Relaxed point defects in Sr3Ta4O12F2 (R-3m)

Each is one defect in a periodic cell, named by the atoms that it adds and removes. Nearby atoms may have rearranged, and its site needn't be the most stable one. Unless it was free, the lattice is the bulk crystal's, which may come from another functional.

W in place of one Ta atom (F16O96Sr24Ta31W, charge +1), loosely relaxed in r2SCAN:
168
Lattice="-7.5286 4.3466 12.0067 -7.5286 -4.3466 -12.0067 0 -8.6933 12.0067" pbc="T T T"
F -7.529 -4.34 -9.808
Sr -5.657 -3.262 -8.994
O -7.526 -5.923 -6.414
O -8.894 -3.556 -6.411
O -6.158 -3.553 -6.413
Ta -5.648 -5.426 -6.004
O -8.974 -5.174 -4.071
O -6.088 -5.175 -4.076
O -7.528 -2.675 -4.074
F -7.531 -8.696 -3.776
F -11.293 -2.163 -3.781
F -3.765 -2.172 -3.786
Sr -5.651 -7.594 -3.019
Ta -7.529 -4.339 -3.005
Sr -3.764 -4.345 -3.004
O -7.531 -6.008 -1.925
O -8.974 -3.486 -1.927
O -6.084 -3.511 -1.929
O -7.522 -10.28 -0.402
O -8.884 -7.905 -0.41
O -6.148 -7.903 -0.408
O -3.764 -3.754 -0.406
O -11.293 -3.713 -0.419
O -5.132 -1.383 -0.409
O -2.397 -1.383 -0.409
O -12.621 -1.335 -0.374
O -9.966 -1.335 -0.374
Ta -5.66 -9.751 -0.007
Ta -7.532 -6.514 0
Ta -9.4 -3.274 0.004
Ta -5.642 -3.253 -0.002
Ta -1.887 -3.253 -0.002
O -8.91 -5.13 0.406
O -6.173 -5.131 0.408
O -7.535 -2.756 0.4
O -6.084 -9.55 1.926
O -8.974 -9.524 1.926
O -7.527 -7.027 1.922
O -12.737 -2.992 1.923
O -9.849 -2.991 1.923
O -5.21 -3.004 1.926
O -2.318 -3.005 1.927
O -11.293 -0.503 1.876
O -3.764 -0.505 1.927
F -11.293 -6.511 2.218
F -3.764 -6.529 2.203
F -7.529 0.007 2.2
Sr -11.293 -8.689 3.001
Ta -7.528 -8.696 3.003
Sr -3.764 -8.694 3.013
Sr -9.407 -5.438 3.015
Sr -5.638 -5.433 3.004
Sr -1.89 -5.433 3.004
Ta -11.293 -2.174 3.007
Sr -7.52 -2.164 3.002
Ta -3.764 -2.171 3.003
Sr -0.008 -2.164 3.001
Sr -9.401 1.085 3.014
Sr -5.643 1.087 3.003
Sr -1.885 1.086 3.003
F -7.525 -4.34 3.774
O -7.53 -10.361 4.071
O -8.97 -7.859 4.073
O -6.083 -7.862 4.069
O -11.293 -3.837 4.065
O -3.764 -3.84 4.071
O -12.73 -1.321 4.064
O -9.856 -1.322 4.065
O -5.209 -1.337 4.073
O -2.32 -1.337 4.073
O -11.293 -8.094 5.592
O -3.764 -8.099 5.596
O -12.659 -5.727 5.6
O -9.927 -5.727 5.6
O -5.133 -5.729 5.594
O -2.396 -5.729 5.594
O -7.532 -1.576 5.593
O -8.899 0.793 5.594
O -6.163 0.791 5.596
Ta -7.529 -10.864 6.002
Ta -9.409 -7.609 6.001
Ta -5.645 -7.604 6.002
Ta -1.883 -7.604 6.002
Ta -11.293 -4.342 5.997
Ta -3.764 -4.345 6.002
Ta -9.409 -1.08 6.003
Ta -5.645 -1.086 6.003
Ta -1.883 -1.086 6.003
O -8.899 -9.483 6.41
O -6.163 -9.48 6.408
O -7.532 -7.113 6.412
O -12.66 -2.961 6.404
O -9.926 -2.961 6.404
O -5.133 -2.961 6.41
O -2.396 -2.961 6.41
O -11.293 -0.594 6.412
O -3.764 -0.591 6.409
O -12.729 -7.367 7.939
O -9.856 -7.368 7.94
O -5.209 -7.352 7.932
O -2.319 -7.353 7.932
O -11.293 -4.849 7.937
O -3.764 -4.85 7.933
O -8.969 -0.829 7.931
O -6.083 -0.828 7.936
O -7.529 1.672 7.933
F -7.527 -4.35 8.231
Sr -9.401 -9.776 8.988
Sr -5.645 -9.774 9.003
Sr -1.884 -9.775 9.003
Ta -11.293 -6.505 8.989
Sr -7.521 -6.527 9.004
Ta -3.764 -6.518 9.002
Sr -0.007 -6.527 9.004
Sr -5.638 -3.257 9
Sr -1.891 -3.257 9
Sr -9.407 -3.247 8.989
Ta -7.528 0.007 9.002
Sr -3.764 0.001 8.993
F -7.53 -8.697 9.806
F -11.293 -2.176 9.787
F -3.764 -2.163 9.802
O -11.293 -8.188 10.127
O -3.764 -8.185 10.078
O -12.736 -5.699 10.083
O -9.849 -5.698 10.083
O -5.21 -5.685 10.078
O -2.319 -5.685 10.078
O -7.527 -1.662 10.082
O -8.973 0.835 10.078
O -6.084 0.86 10.079
O -7.535 -5.934 11.604
O -8.909 -3.557 11.599
O -6.173 -3.559 11.597
W -11.294 -8.686 12.001
Ta -3.764 -8.691 12.006
Ta -9.397 -5.407 12
Ta -5.641 -5.436 12.007
Ta -1.887 -5.436 12.006
Ta -7.526 -2.169 12.006
Ta -5.658 1.071 12.011
O -12.62 -7.357 12.378
O -9.965 -7.357 12.378
O -5.131 -7.307 12.414
O -2.397 -7.306 12.414
O -11.293 -4.979 12.425
O -3.764 -4.935 12.41
O -8.884 -0.784 12.415
O -6.148 -0.784 12.412
O -7.522 1.591 12.407
O -8.973 -5.203 13.933
O -6.083 -5.177 13.933
O -7.53 -2.681 13.929
Ta -7.529 -4.35 15.009
Sr -5.651 -1.092 15.021
F -11.293 -6.53 15.785
F -3.764 -6.515 15.79
F -7.531 0.006 15.781
O -7.527 -6.015 16.078
O -8.974 -3.515 16.076
O -6.088 -3.513 16.08
Ta -7.529 -6.518 18.009
Ta -5.648 -3.262 18.008
O -8.894 -5.134 18.415
O -6.158 -5.136 18.416
O -7.525 -2.766 18.418
Sr -5.656 -5.429 20.994
F -7.527 -4.351 21.812

W in place of one Ta atom (F8O48Sr12Ta15W, charge +1), loosely relaxed in HSE06:
84
Lattice="0 8.6933 6.0033 7.5286 -4.3466 6.0033 7.5286 4.3466 -6.0033" pbc="T T T"
F 7.532 4.344 -3.761
Ta 11.293 2.172 -2.999
Sr 9.408 5.431 -2.984
O 5.201 2.98 -1.912
O 9.865 3.017 -1.93
O 7.531 7.036 -1.919
O 7.524 2.765 -0.396
O 6.156 5.124 -0.4
O 8.88 5.13 -0.407
W 3.764 0.007 -0.005
Ta 5.66 3.281 -0.003
Ta 9.416 3.259 0.003
Ta 13.172 3.259 0.003
Ta 7.534 6.524 0.002
Ta 9.401 9.768 0.006
O 2.445 1.327 0.37
O 5.084 1.327 0.37
O 9.933 1.388 0.4
O 12.655 1.387 0.401
O 3.765 3.7 0.418
O 11.294 3.746 0.404
O 6.178 7.908 0.408
O 8.903 7.915 0.403
O 7.534 10.275 0.4
O 3.766 -0.511 1.871
O 11.294 -0.52 1.932
O 1.439 3.495 1.925
O 6.09 3.492 1.926
O 8.961 3.52 1.922
O 13.626 3.519 1.923
O 7.527 6.001 1.92
O 5.194 10.022 1.934
O 9.858 10.054 1.918
F 7.525 -0.004 2.241
F 3.765 6.516 2.243
F 11.293 6.523 2.249
Ta 11.294 -2.159 2.991
Sr 5.65 1.084 3.021
Sr 9.41 1.093 2.987
Sr 13.176 1.094 2.988
Ta 0.001 4.346 3.003
Sr 3.765 4.339 3.007
Ta 7.529 4.346 3.004
Sr 11.293 4.344 3.005
Sr 5.655 7.607 2.982
Sr 9.41 7.602 3.016
Sr 13.177 7.602 3.015
Sr 7.529 10.861 3.005
F 3.764 2.167 3.768
F 11.292 2.166 3.76
F 7.525 8.689 3.769
O 9.858 -1.363 4.09
O 5.194 -1.329 4.073
O 7.528 2.688 4.084
O 1.44 5.199 4.082
O 6.091 5.198 4.082
O 8.961 5.173 4.085
O 13.626 5.173 4.084
O 3.765 9.197 4.138
O 11.293 9.212 4.075
O 7.535 -1.582 5.607
O 6.18 0.783 5.596
O 8.902 0.778 5.605
O 11.293 4.947 5.604
O 3.765 4.99 5.59
O 9.934 7.305 5.607
O 12.653 7.305 5.605
O 2.446 7.361 5.637
O 5.085 7.36 5.635
Ta 9.4 -1.063 5.999
Ta 7.524 2.178 6.005
Ta 5.656 5.422 6.01
Ta 9.414 5.433 6.004
Ta 13.173 5.432 6.003
Ta 11.294 8.695 5.997
O 6.156 3.568 6.402
O 8.88 3.562 6.414
O 7.524 5.928 6.404
O 7.531 1.656 7.924
O 5.2 5.706 7.922
O 9.864 5.673 7.939
Sr 9.404 3.259 8.985
Sr 7.529 6.514 9.009
F 7.533 4.341 9.773

W in place of one Ta atom (F8O48Sr12Ta15W, atomic moments summing to 1 μB), loosely relaxed in HSE06:
84
Lattice="0 8.6933 6.0033 7.5286 -4.3466 6.0033 7.5286 4.3466 -6.0033" pbc="T T T"
F 7.538 4.345 -3.771
Sr 7.529 2.176 -2.998
Sr 5.653 5.42 -2.992
Sr 9.414 5.417 -2.984
Ta 7.532 8.683 -3
O 5.207 3.032 -1.935
O 9.854 3.004 -1.919
O 7.529 7.027 -1.928
O 7.536 2.768 -0.399
O 6.171 5.132 -0.399
O 8.899 5.134 -0.4
W 3.763 0.003 0.001
Ta 11.294 -0.001 0.001
Ta 5.656 3.242 0.004
Ta 13.177 3.249 -0.001
Ta 9.415 3.264 0.005
Ta 7.53 6.519 0.001
O 2.456 1.341 0.374
O 5.142 1.397 0.39
O 9.936 1.392 0.412
O 12.662 1.384 0.412
O 3.76 3.727 0.414
O 11.3 3.745 0.408
O 6.161 7.906 0.404
O 8.886 7.906 0.403
O 7.523 10.269 0.404
O 3.754 -0.521 1.936
O 11.289 -0.515 1.922
O 1.442 3.488 1.92
O 6.09 3.522 1.935
O 8.966 3.522 1.929
O 13.622 3.515 1.922
O 7.53 6.012 1.93
O 5.205 10.034 1.922
O 9.851 10.005 1.938
F 7.534 -0.006 2.232
F 3.758 6.517 2.238
F 11.296 6.519 2.24
Ta 3.756 -2.162 2.996
Sr 7.53 -2.173 3.006
Sr 5.65 1.078 2.987
Sr 9.415 1.081 2.981
Sr 3.765 4.347 3.006
Sr 11.294 4.349 3.005
Ta 7.526 4.356 3.003
Sr 1.886 7.609 3.015
Sr 5.637 7.617 2.987
Sr 9.413 7.614 2.995
Sr 13.165 7.608 3.025
Ta 3.774 10.855 3.011
F 3.772 2.168 3.763
F 11.292 2.17 3.762
F 7.521 8.69 3.769
O 5.208 -1.349 4.083
O 9.857 -1.35 4.085
O 7.527 2.691 4.085
O 1.439 5.169 4.073
O 6.089 5.204 4.087
O 8.964 5.176 4.085
O 13.623 5.169 4.078
O 3.776 9.212 4.069
O 11.298 9.207 4.085
O 7.543 -1.585 5.607
O 6.181 0.78 5.594
O 8.905 0.784 5.603
O 11.287 4.946 5.601
O 3.77 4.964 5.594
O 2.387 7.295 5.616
O 5.075 7.35 5.633
O 9.924 7.309 5.596
O 12.653 7.301 5.595
Ta 9.411 -1.057 5.994
Ta 7.524 2.176 6.005
Ta 5.644 5.416 6.014
Ta 9.411 5.444 6.007
Ta 13.171 5.429 6.001
Ta 1.876 5.454 6.002
O 6.154 3.564 6.407
O 8.876 3.566 6.416
O 7.516 5.93 6.405
O 7.531 1.655 7.924
O 5.202 5.694 7.926
O 9.849 5.693 7.927
F 7.527 4.346 9.775

W in place of one Ta atom (F8O48Sr12Ta15W, charge -1, atomic moments summing to 1.9 μB), loosely relaxed in HSE06:
84
Lattice="0 8.6933 6.0033 7.5286 -4.3466 6.0033 7.5286 4.3466 -6.0033" pbc="T T T"
F 7.529 4.344 -3.776
Ta 3.765 2.156 -2.979
Sr 7.529 2.176 -2.999
Sr 5.642 5.419 -2.997
O 5.208 3.045 -1.943
O 9.842 2.986 -1.913
O 7.529 7.028 -1.929
O 7.529 2.768 -0.402
O 6.172 5.14 -0.405
O 8.896 5.132 -0.404
W 3.764 0.001 0.001
Ta 11.294 -0.001 0.001
Ta 1.886 3.249 0.004
Ta 5.645 3.246 0.002
Ta 9.412 3.256 -0.001
Ta 7.53 6.519 0.001
Ta 5.646 9.784 0.003
O 2.39 1.41 0.377
O 5.139 1.409 0.373
O 9.926 1.387 0.416
O 12.659 1.389 0.42
O 3.765 3.749 0.413
O 11.292 3.745 0.41
O 6.163 7.908 0.408
O 8.886 7.899 0.409
O 7.53 10.27 0.406
O 11.292 -0.506 1.913
O 1.44 3.523 1.929
O 6.089 3.517 1.931
O 8.968 3.515 1.929
O 13.618 3.52 1.928
O 7.53 6.011 1.932
O 9.849 9.993 1.947
O 5.218 10.052 1.916
O 3.765 -0.522 1.993
F 7.527 -0.003 2.229
F 3.767 6.517 2.243
F 11.294 6.514 2.236
Ta 3.765 -2.157 2.982
Sr 7.529 -2.172 3.005
Sr 1.89 1.068 2.986
Sr 5.639 1.071 2.991
Sr 9.415 1.072 3.007
Ta 0.003 4.346 3.005
Sr 3.765 4.347 3.005
Ta 7.527 4.346 3.001
Sr 11.294 4.348 3.004
Sr 1.896 7.617 3.014
Sr 5.634 7.621 3.018
Sr 9.422 7.616 3
F 3.763 2.17 3.76
F 11.293 2.176 3.768
F 7.529 8.693 3.774
O 3.765 9.212 4.012
O 5.216 -1.36 4.091
O 9.851 -1.307 4.063
O 7.529 2.683 4.077
O 1.44 5.175 4.077
O 6.091 5.169 4.079
O 8.969 5.171 4.078
O 13.62 5.177 4.078
O 11.295 9.198 4.094
O 7.529 -1.578 5.604
O 6.161 0.785 5.596
O 8.886 0.793 5.594
O 3.765 4.942 5.594
O 11.295 4.946 5.598
O 2.391 7.284 5.633
O 5.141 7.283 5.631
O 9.927 7.304 5.587
O 12.661 7.305 5.591
Ta 5.649 -1.092 6.003
Ta 7.527 2.173 6.004
Ta 1.886 5.449 6.005
Ta 5.642 5.448 6.003
Ta 9.41 5.437 6.006
O 6.173 3.552 6.416
O 8.896 3.56 6.413
O 7.53 5.923 6.407
O 7.53 1.662 7.932
O 5.209 5.652 7.948
O 9.842 5.705 7.918
Sr 5.637 3.27 9.002
F 7.531 4.346 9.776

W in place of one Ta atom (F8O48Sr12Ta15W, charge -2, atomic moments summing to 2.9 μB), loosely relaxed in HSE06:
84
Lattice="0 8.6933 6.0033 7.5286 -4.3466 6.0033 7.5286 4.3466 -6.0033" pbc="T T T"
F 7.522 4.34 -3.786
Ta 3.763 2.156 -2.977
Sr 7.529 2.173 -2.999
Sr 5.643 5.418 -2.986
Ta 7.529 8.694 -2.997
O 9.842 2.988 -1.917
O 5.212 3.05 -1.949
O 7.533 7.026 -1.937
O 7.539 2.793 -0.416
O 8.911 5.138 -0.404
O 6.181 5.163 -0.424
W 3.765 -0.001 0.001
Ta 11.293 -0.001 0.001
Ta 1.896 3.244 0.006
Ta 5.625 3.244 0.003
Ta 9.405 3.26 -0.007
Ta 7.529 6.519 0.001
Ta 5.653 9.78 0.01
O 9.926 1.388 0.41
O 12.66 1.39 0.415
O 2.369 1.474 0.417
O 5.164 1.472 0.419
O 11.292 3.75 0.412
O 3.765 3.832 0.39
O 6.148 7.901 0.406
O 8.877 7.876 0.427
O 7.519 10.246 0.419
O 11.292 -0.495 1.914
O 1.439 3.548 1.927
O 6.09 3.545 1.928
O 8.972 3.512 1.93
O 13.613 3.516 1.931
O 7.526 6.012 1.94
O 5.217 10.051 1.92
O 3.764 -0.538 1.992
O 9.846 9.988 1.952
F 7.537 -0.007 2.219
F 11.293 6.511 2.235
F 3.766 6.529 2.271
Ta 3.766 -2.157 2.98
Sr 7.529 -2.172 3.004
Sr 1.885 1.07 2.959
Sr 5.648 1.072 2.959
Sr 9.415 1.072 3.019
Sr 3.765 4.347 3.004
Ta 7.53 4.345 3
Sr 11.293 4.346 3.004
Sr 1.886 7.617 3.046
Sr 5.642 7.621 3.047
Sr 9.418 7.619 2.989
F 3.765 2.161 3.734
F 11.294 2.179 3.771
F 7.536 8.698 3.788
O 3.765 9.229 4.013
O 5.215 -1.358 4.088
O 9.846 -1.302 4.056
O 7.524 2.682 4.07
O 1.44 5.146 4.078
O 6.091 5.144 4.079
O 8.974 5.176 4.076
O 13.615 5.18 4.077
O 11.295 9.187 4.092
O 7.518 -1.555 5.591
O 6.148 0.791 5.599
O 8.88 0.817 5.576
O 3.765 4.86 5.618
O 11.295 4.942 5.595
O 2.365 7.221 5.588
O 5.161 7.219 5.589
O 9.926 7.302 5.592
O 12.662 7.305 5.596
Ta 5.649 -1.085 6
Ta 7.529 2.172 6.004
Ta 1.906 5.449 6.003
Ta 5.633 5.449 6
Ta 9.41 5.431 6.01
O 6.179 3.529 6.434
O 8.909 3.554 6.411
O 7.54 5.899 6.42
O 7.535 1.664 7.94
O 9.842 5.703 7.922
O 5.214 5.647 7.954
Sr 5.64 3.271 8.991
F 7.522 4.351 9.79

W in place of one Ta atom (F8O48Sr12Ta15W, charge -3, atomic moments summing to 2 μB), loosely relaxed in HSE06:
84
Lattice="0 8.6933 6.0033 7.5286 -4.3466 6.0033 7.5286 4.3466 -6.0033" pbc="T T T"
F 7.553 4.336 -3.733
Sr 7.506 2.156 -2.956
Sr 5.649 5.4 -2.973
Ta 7.551 8.694 -2.968
Sr 9.416 5.469 -2.935
O 9.805 3.006 -1.968
O 5.206 3.02 -1.932
O 7.491 7.004 -1.932
O 7.525 2.742 -0.403
O 6.179 5.118 -0.38
O 8.906 5.13 -0.396
Ta 9.407 3.239 -0.074
Ta 1.889 3.149 0.031
Ta 5.609 3.18 0.025
Ta 7.542 6.542 0.017
Ta 5.727 9.802 0.027
O 5.094 1.405 0.428
O 9.921 1.377 0.399
O 12.659 1.374 0.439
O 11.283 3.735 0.388
O 3.744 3.766 0.41
O 6.153 7.913 0.415
O 8.862 7.907 0.392
O 7.538 10.3 0.432
O 2.336 1.38 0.451
O 11.276 -0.55 1.906
O 1.44 3.515 1.939
O 6.088 3.507 1.943
O 8.972 3.502 1.902
O 13.623 3.533 1.909
O 5.212 10.015 1.938
O 7.534 6.012 1.95
O 9.692 9.899 2.06
O 3.824 -0.217 2.203
F 7.514 0.017 2.236
F 3.781 6.528 2.21
F 11.279 6.515 2.226
Sr 7.498 -2.161 3.003
Sr 9.442 1.031 2.987
Ta 7.555 4.32 2.975
Sr 11.337 4.332 2.951
Sr 3.739 4.368 3.011
Sr 9.389 7.602 3.01
Sr 13.145 7.643 2.998
Sr 5.654 1.143 3.053
Sr 5.608 7.62 3.095
Ta 3.758 10.797 3.058
F 11.29 2.178 3.761
F 7.508 8.672 3.834
F 3.766 2.241 3.857
O 5.21 -1.372 4.07
O 9.829 -1.348 4.071
O 7.557 2.673 4.073
O 1.433 5.108 4.117
O 6.109 5.132 4.075
O 8.993 5.153 4.064
O 13.619 5.19 4.082
O 3.762 9.22 4.13
O 11.297 9.219 4.069
O 2.266 7.292 5.281
O 7.515 -1.596 5.584
O 6.157 0.784 5.589
O 8.881 0.767 5.589
O 3.783 4.865 5.608
O 11.316 4.943 5.587
O 5.195 7.211 5.565
O 9.929 7.288 5.571
O 12.671 7.306 5.586
Ta 5.633 -1.117 5.949
Ta 11.295 8.703 5.947
Ta 7.558 2.122 5.997
Ta 5.708 5.424 6
Ta 9.475 5.405 5.985
Ta 2.039 5.568 6.076
W 3.689 8.491 6.161
O 6.193 3.523 6.429
O 8.928 3.535 6.371
O 7.565 5.894 6.409
O 7.556 1.662 7.935
O 9.861 5.649 7.92
O 5.259 5.661 7.948
Ta 3.719 6.613 8.753
Sr 9.39 3.267 8.922
F 7.519 4.355 9.732
